Relaxed structures from a DFT study of CH3N(CH)CH3 adsorbed on Ni-terminated δ-Ni2Si(100) (axes b < a < c)

They can include metastable forms and reference structures, such as a clean host or a free molecule. Learned potentials proposed many of the starting structures, and made any amorphous part.

A slab (C3H7NNi48Si24), relaxed in rev-vdW-DF2 with the first 32 atoms held:
83
Lattice="10.2355 0 0 -0.551 10.2207 0 0 0 25" pbc="T T F"
Ni 0.311 1.679 6
Ni 7.85 4.234 6
Ni 5.154 6.789 6
Ni 2.457 9.344 6
Ni 4.737 0.949 6.646
Ni 2.041 3.504 6.646
Ni 9.58 6.059 6.646
Ni 6.883 8.614 6.646
Si 9.008 0.055 6.872
Si 6.311 2.61 6.872
Si 3.615 5.165 6.872
Si 0.918 7.72 6.872
Si 2.542 1.332 7.232
Si -0.155 3.887 7.232
Si 7.384 6.443 7.232
Si 4.687 8.998 7.232
Ni 8.507 2.226 7.459
Ni 5.81 4.782 7.459
Ni 3.114 7.337 7.459
Ni 0.417 9.892 7.459
Ni 6.777 0.401 8.104
Ni 4.081 2.956 8.104
Ni 1.384 5.511 8.104
Ni 8.923 8.067 8.104
Ni 0.762 2.154 8.508
Ni 8.3 4.709 8.508
Ni 5.604 7.264 8.508
Ni 2.907 9.819 8.508
Ni 9.268 0.329 9.154
Ni 6.571 2.884 9.154
Ni 3.874 5.439 9.154
Ni 1.178 7.994 9.154
Si 9.827 6.321 9.216
Si 5 1.226 9.357
Si 2.31 3.77 9.378
Si 7.134 8.899 9.382
Si 8.729 2.456 9.8
Si 6.022 5.016 9.803
Si 3.351 7.571 9.781
Si 0.639 10.142 9.775
Ni 2.781 1.581 9.94
Ni 0.081 4.129 9.894
Ni 7.606 6.691 9.886
Ni 4.923 9.252 9.941
Ni 7.198 0.835 10.547
Ni 4.492 3.394 10.545
Ni 1.84 5.898 10.565
Ni 9.284 8.538 10.574
Ni 0.374 1.744 11.025
Ni 5.214 6.863 11.024
Ni 2.521 9.406 11.033
Ni 7.836 4.224 11.1
Ni 9.535 6.029 11.384
Ni 4.735 0.951 11.589
Ni 1.989 3.531 11.636
Ni 6.906 8.559 11.646
Si 0.941 7.726 11.814
Ni 8.509 2.136 12.243
Si -0.206 3.866 12.195
Ni 5.703 4.79 12.241
Si 7.375 6.385 12.195
Ni 3.127 7.305 12.22
Ni 0.388 9.901 12.193
Si 2.536 1.339 12.267
Si 6.27 2.577 12.295
Si 4.691 8.997 12.275
Si 8.39 10.118 12.401
Si 3.433 5.093 12.45
Ni 6.742 0.377 12.917
Ni 4.051 2.923 12.92
Ni 1.088 5.67 12.987
Ni 9.122 7.832 12.992
C -0.266 6.309 14.19
H 9.153 5.636 14.489
H 1.606 8.109 14.541
N -0.396 7.524 14.878
C 0.812 8.28 15.275
H 0.578 9.351 15.329
H 7.885 7.099 15.555
C 8.78 7.626 15.904
H 8.537 8.685 16.063
H 1.143 7.915 16.263
H 9.134 7.186 16.852

A slab (C3H7NNi48Si24), relaxed in rev-vdW-DF2 with the first 32 atoms held:
83
Lattice="10.2355 0 0 -0.551 10.2207 0 0 0 25" pbc="T T F"
Ni 0.311 1.679 6
Ni 7.85 4.234 6
Ni 5.154 6.789 6
Ni 2.457 9.344 6
Ni 4.737 0.949 6.646
Ni 2.041 3.504 6.646
Ni 9.58 6.059 6.646
Ni 6.883 8.614 6.646
Si 9.008 0.055 6.872
Si 6.311 2.61 6.872
Si 3.615 5.165 6.872
Si 0.918 7.72 6.872
Si 2.542 1.332 7.232
Si -0.155 3.887 7.232
Si 7.384 6.443 7.232
Si 4.687 8.998 7.232
Ni 8.507 2.226 7.459
Ni 5.81 4.782 7.459
Ni 3.114 7.337 7.459
Ni 0.417 9.892 7.459
Ni 6.777 0.401 8.104
Ni 4.081 2.956 8.104
Ni 1.384 5.511 8.104
Ni 8.923 8.067 8.104
Ni 0.762 2.154 8.508
Ni 8.3 4.709 8.508
Ni 5.604 7.264 8.508
Ni 2.907 9.819 8.508
Ni 9.268 0.329 9.154
Ni 6.571 2.884 9.154
Ni 3.874 5.439 9.154
Ni 1.178 7.994 9.154
Si 4.999 1.218 9.344
Si 2.295 3.777 9.318
Si 9.84 6.329 9.343
Si 7.14 8.892 9.335
Si 8.729 2.46 9.784
Si 6.05 5.016 9.79
Si 3.333 7.571 9.795
Si 0.638 10.136 9.796
Ni 2.778 1.581 9.912
Ni 0.081 4.133 9.949
Ni 7.615 6.696 9.903
Ni 4.914 9.235 9.919
Ni 7.174 0.827 10.524
Ni 4.504 3.397 10.527
Ni 9.34 8.501 10.531
Ni 1.788 5.961 10.585
Ni 5.185 6.808 11.044
Ni 2.487 9.383 11.038
Ni 0.345 1.737 11.068
Ni 7.918 4.28 11.053
Ni 2.023 3.514 11.534
Ni 4.707 0.918 11.574
Ni 9.583 6.019 11.577
Ni 6.852 8.59 11.557
Si 2.513 1.324 12.224
Ni 8.43 2.162 12.185
Ni 5.819 4.727 12.227
Si 3.612 5.118 12.166
Si 7.375 6.425 12.221
Ni 3.086 7.322 12.239
Si 4.666 8.97 12.25
Ni 0.385 9.857 12.226
Si 6.219 2.506 12.321
Si 9.993 3.828 12.316
Si 0.85 7.641 12.277
Si 8.383 10.198 12.281
Ni 6.73 0.333 12.904
Ni 4.033 2.927 12.875
Ni 8.873 8.033 12.871
Ni 1.472 5.466 12.995
C 0.611 3.967 13.991
H 1.208 3.106 14.312
H 9.008 5.801 14.477
N 0.728 5.092 14.839
C 9.741 5.778 15.291
H 2.63 4.504 15.536
H -0.249 6.807 15.588
C 1.717 4.971 15.926
H 9.316 5.231 16.151
H 1.959 5.976 16.297
H 1.305 4.364 16.75

A slab (C3H7NNi48Si24), relaxed in rev-vdW-DF2 with the first 32 atoms held:
83
Lattice="10.2355 0 0 -0.551 10.2207 0 0 0 25" pbc="T T F"
Ni 0.311 1.679 6
Ni 7.85 4.234 6
Ni 5.154 6.789 6
Ni 2.457 9.344 6
Ni 4.737 0.949 6.646
Ni 2.041 3.504 6.646
Ni 9.58 6.059 6.646
Ni 6.883 8.614 6.646
Si 9.008 0.055 6.872
Si 6.311 2.61 6.872
Si 3.615 5.165 6.872
Si 0.918 7.72 6.872
Si 2.542 1.332 7.232
Si -0.155 3.887 7.232
Si 7.384 6.443 7.232
Si 4.687 8.998 7.232
Ni 8.507 2.226 7.459
Ni 5.81 4.782 7.459
Ni 3.114 7.337 7.459
Ni 0.417 9.892 7.459
Ni 6.777 0.401 8.104
Ni 4.081 2.956 8.104
Ni 1.384 5.511 8.104
Ni 8.923 8.067 8.104
Ni 0.762 2.154 8.508
Ni 8.3 4.709 8.508
Ni 5.604 7.264 8.508
Ni 2.907 9.819 8.508
Ni 9.268 0.329 9.154
Ni 6.571 2.884 9.154
Ni 3.874 5.439 9.154
Ni 1.178 7.994 9.154
Si 7.137 8.873 9.229
Si 4.987 1.237 9.374
Si 2.3 3.781 9.357
Si 9.846 6.325 9.379
Si 8.729 2.474 9.777
Si 6.034 5.011 9.799
Si 3.329 7.573 9.797
Si 0.653 10.132 9.771
Ni 2.776 1.586 9.948
Ni 0.081 4.138 9.948
Ni 7.618 6.677 9.91
Ni 4.919 9.254 9.87
Ni 4.501 3.392 10.545
Ni 1.795 5.953 10.543
Ni 7.142 0.874 10.596
Ni 9.369 8.465 10.551
Ni 0.367 1.744 11.046
Ni 7.909 4.29 11.033
Ni 2.521 9.416 11.017
Ni 5.145 6.787 11.082
Ni 6.843 8.57 11.404
Ni 4.759 0.911 11.639
Ni 2.04 3.509 11.591
Ni 9.516 6.091 11.642
Si 9.012 0.052 11.83
Si 4.657 8.949 12.149
Ni 8.483 2.227 12.218
Ni 5.806 4.71 12.235
Si 7.335 6.435 12.239
Ni 3.016 7.34 12.236
Ni 0.431 9.866 12.19
Si 2.542 1.338 12.28
Si -0.162 3.895 12.276
Si 3.569 5.131 12.303
Si 6.25 2.479 12.368
Si 0.758 7.652 12.389
Ni 4.051 2.938 12.921
Ni 1.351 5.484 12.92
Ni 6.911 0.178 12.999
Ni 8.683 8.226 12.993
C 7.858 9.502 14.181
H 6.029 7.59 14.351
H 9.056 0.09 14.555
N 6.611 9.566 14.831
C 5.896 8.317 15.158
H 4.828 8.53 15.298
H 7.526 1.268 15.628
C 7.012 0.344 15.913
H 5.944 0.554 16.058
H 6.321 7.9 16.088
H 6.886 10.167 16.851

A slab (C3H7NNi48Si24), relaxed in rev-vdW-DF2 with the first 32 atoms held:
83
Lattice="10.2355 0 0 -0.551 10.2207 0 0 0 25" pbc="T T F"
Ni 0.311 1.679 6
Ni 7.85 4.234 6
Ni 5.154 6.789 6
Ni 2.457 9.344 6
Ni 4.737 0.949 6.646
Ni 2.041 3.504 6.646
Ni 9.58 6.059 6.646
Ni 6.883 8.614 6.646
Si 9.008 0.055 6.872
Si 6.311 2.61 6.872
Si 3.615 5.165 6.872
Si 0.918 7.72 6.872
Si 2.542 1.332 7.232
Si -0.155 3.887 7.232
Si 7.384 6.443 7.232
Si 4.687 8.998 7.232
Ni 8.507 2.226 7.459
Ni 5.81 4.782 7.459
Ni 3.114 7.337 7.459
Ni 0.417 9.892 7.459
Ni 6.777 0.401 8.104
Ni 4.081 2.956 8.104
Ni 1.384 5.511 8.104
Ni 8.923 8.067 8.104
Ni 0.762 2.154 8.508
Ni 8.3 4.709 8.508
Ni 5.604 7.264 8.508
Ni 2.907 9.819 8.508
Ni 9.268 0.329 9.154
Ni 6.571 2.884 9.154
Ni 3.874 5.439 9.154
Ni 1.178 7.994 9.154
Si 5 1.218 9.318
Si 2.297 3.782 9.332
Si 9.836 6.336 9.343
Si 7.145 8.885 9.35
Si 8.735 2.464 9.787
Si 6.025 5.013 9.798
Si 3.339 7.571 9.791
Si 0.641 10.129 9.793
Ni 2.776 1.578 9.91
Ni 0.074 4.137 9.919
Ni 7.614 6.686 9.929
Ni 4.922 9.24 9.925
Ni 7.207 0.832 10.529
Ni 1.79 5.957 10.53
Ni 9.341 8.512 10.54
Ni 4.475 3.382 10.584
Ni 0.349 1.723 11.048
Ni 7.883 4.267 11.041
Ni 5.193 6.829 11.04
Ni 2.492 9.371 11.055
Ni 4.716 0.928 11.535
Ni 2.022 3.479 11.552
Ni 9.552 6.041 11.571
Ni 6.86 8.587 11.582
Si 2.536 1.31 12.22
Ni 8.48 2.188 12.226
Si 6.247 2.545 12.188
Si -0.182 3.87 12.239
Ni 5.779 4.76 12.224
Ni 3.087 7.283 12.223
Ni 0.386 9.87 12.23
Si 3.54 5.062 12.303
Si 7.366 6.421 12.264
Si 0.851 7.655 12.285
Si 4.659 8.975 12.251
Si 8.383 10.193 12.309
Ni 6.725 0.366 12.878
Ni 1.336 5.469 12.881
Ni 8.887 8.02 12.906
Ni 4.058 2.886 13.009
H 1.681 3.234 14.605
C 4.17 2.631 14.838
H 5.179 2.472 15.255
H 1.369 1.667 15.41
C 1.83 2.663 15.529
N 3.262 2.527 15.789
H 1.352 3.181 16.373
C 3.596 2.18 17.171
H 4.68 2.059 17.267
H 3.097 1.238 17.448
H 3.25 2.971 17.853

A slab (C3H7NNi48Si24), relaxed in rev-vdW-DF2 with the first 32 atoms held:
83
Lattice="10.2355 0 0 -0.551 10.2207 0 0 0 25" pbc="T T F"
Ni 0.311 1.679 6
Ni 7.85 4.234 6
Ni 5.154 6.789 6
Ni 2.457 9.344 6
Ni 4.737 0.949 6.646
Ni 2.041 3.504 6.646
Ni 9.58 6.059 6.646
Ni 6.883 8.614 6.646
Si 9.008 0.055 6.872
Si 6.311 2.61 6.872
Si 3.615 5.165 6.872
Si 0.918 7.72 6.872
Si 2.542 1.332 7.232
Si -0.155 3.887 7.232
Si 7.384 6.443 7.232
Si 4.687 8.998 7.232
Ni 8.507 2.226 7.459
Ni 5.81 4.782 7.459
Ni 3.114 7.337 7.459
Ni 0.417 9.892 7.459
Ni 6.777 0.401 8.104
Ni 4.081 2.956 8.104
Ni 1.384 5.511 8.104
Ni 8.923 8.067 8.104
Ni 0.762 2.154 8.508
Ni 8.3 4.709 8.508
Ni 5.604 7.264 8.508
Ni 2.907 9.819 8.508
Ni 9.268 0.329 9.154
Ni 6.571 2.884 9.154
Ni 3.874 5.439 9.154
Ni 1.178 7.994 9.154
Si 5 1.221 9.346
Si 2.306 3.773 9.333
Si 9.833 6.335 9.313
Si 7.138 8.891 9.351
Si 8.731 2.463 9.792
Si 6.032 5.019 9.79
Si 3.335 7.566 9.798
Si 0.641 10.136 9.783
Ni 2.779 1.574 9.925
Ni 0.08 4.135 9.906
Ni 7.612 6.69 9.923
Ni 4.918 9.242 9.931
Ni 7.199 0.843 10.542
Ni 4.504 3.386 10.533
Ni 9.329 8.518 10.531
Ni 1.796 5.925 10.579
Ni 0.354 1.724 11.047
Ni 5.191 6.83 11.041
Ni 2.488 9.378 11.041
Ni 7.872 4.267 11.055
Ni 9.557 6.032 11.527
Ni 4.717 0.92 11.574
Ni 2.019 3.485 11.557
Ni 6.859 8.588 11.584
Si 0.864 7.656 12.139
Ni 8.489 2.194 12.231
Si -0.175 3.881 12.214
Ni 5.759 4.752 12.225
Si 7.363 6.411 12.248
Ni 3.097 7.304 12.234
Ni 0.379 9.866 12.214
Si 2.523 1.311 12.251
Si 6.25 2.539 12.281
Si 3.517 5.085 12.305
Si 4.668 8.977 12.265
Si 8.377 10.194 12.311
Ni 6.732 0.362 12.907
Ni 4.044 2.907 12.885
Ni 8.895 8.003 12.879
Ni 1.317 5.505 12.998
C 1.035 5.117 14.781
H 9.425 7.283 14.912
H 1.262 4.095 15.127
H 0.908 7.765 15.072
C 0.094 7.218 15.564
N 0.478 5.824 15.751
H -0.14 7.674 16.534
C 0.105 5.238 17.042
H 0.433 4.194 17.074
H 9.247 5.277 17.166
H 0.574 5.799 17.864
